Relaxed point defects in ScTi2N2 (R-3m)

Each is one defect in a periodic cell, named by the atoms that it adds and removes. Nearby atoms may have rearranged, and its site needn't be the most stable one. Unless it was free, the lattice is the bulk crystal's, which may come from another functional.

One N vacancy (N31Sc16Ti32), relaxed in r2SCAN:
79
Lattice="0 -7.0791 7.363 -6.1307 3.5396 7.363 -6.1307 -3.5396 -7.363" pbc="T T T"
Ti -6.131 -5.307 -4.91
Ti -7.661 -2.656 -4.91
Ti -4.6 -2.656 -4.91
Ti -6.131 -3.54 -2.461
N -6.131 -7.074 -1.361
N -7.661 -4.423 -1.361
N -4.601 -4.423 -1.361
N -9.192 -1.772 -1.361
N -6.131 -1.773 -1.361
N -3.07 -1.772 -1.361
Sc -9.189 -5.305 0.002
Sc -6.131 -5.349 -0.038
Sc -3.072 -5.305 0.002
Sc -7.698 -2.635 -0.038
Sc -4.564 -2.635 -0.038
Sc -6.131 -0.008 0.002
N -6.131 -8.848 1.361
N -7.66 -6.189 1.368
N -4.601 -6.189 1.368
N -9.19 -3.539 1.368
N -3.071 -3.539 1.368
N -10.728 -0.885 1.361
N -7.661 -0.89 1.368
N -4.601 -0.89 1.368
N -1.533 -0.885 1.361
Ti -9.201 -7.077 2.465
Ti -6.131 -7.068 2.45
Ti -3.06 -7.077 2.465
Ti -7.726 -4.461 2.532
Ti -4.535 -4.461 2.532
Ti -10.73 -4.43 2.465
Ti -1.532 -4.43 2.465
Ti -9.186 -1.775 2.45
Ti -3.075 -1.775 2.45
Ti -6.131 -1.697 2.532
Ti -7.659 0.889 2.465
Ti -4.602 0.889 2.465
Ti -7.66 -7.946 4.886
Ti -4.601 -7.946 4.886
Ti -9.196 -5.31 4.893
Ti -6.131 -5.311 4.903
Ti -3.065 -5.31 4.893
Ti -10.712 -2.661 4.886
Ti -7.665 -2.654 4.903
Ti -4.597 -2.654 4.903
Ti -1.55 -2.661 4.886
Ti -9.182 -0.012 4.886
Ti -6.131 0 4.893
Ti -3.079 -0.012 4.886
N -10.73 -6.195 6
N -7.663 -6.192 6.004
N -4.599 -6.192 6.004
N -1.531 -6.195 6
N -9.194 -3.54 6.004
N -6.131 -3.54 6.006
N -3.068 -3.54 6.004
N -7.661 -0.887 6.004
N -4.6 -0.887 6.004
N -6.131 1.772 6
Sc -9.195 -7.076 7.36
Sc -3.066 -7.076 7.36
Sc -10.726 -4.425 7.36
Sc -7.664 -4.425 7.367
Sc -4.598 -4.425 7.367
Sc -1.536 -4.425 7.36
Sc -6.131 -1.769 7.367
Sc -7.662 0.883 7.36
Sc -4.6 0.883 7.36
N -9.199 -5.311 8.725
N -6.131 -5.309 8.73
N -3.063 -5.311 8.725
N -7.663 -2.655 8.73
N -4.598 -2.655 8.73
N -6.131 0.003 8.725
Ti -6.131 -3.54 9.827
Ti -7.661 -4.423 12.267
Ti -4.6 -4.423 12.267
Ti -6.131 -1.772 12.267
Sc -6.131 -3.54 14.721
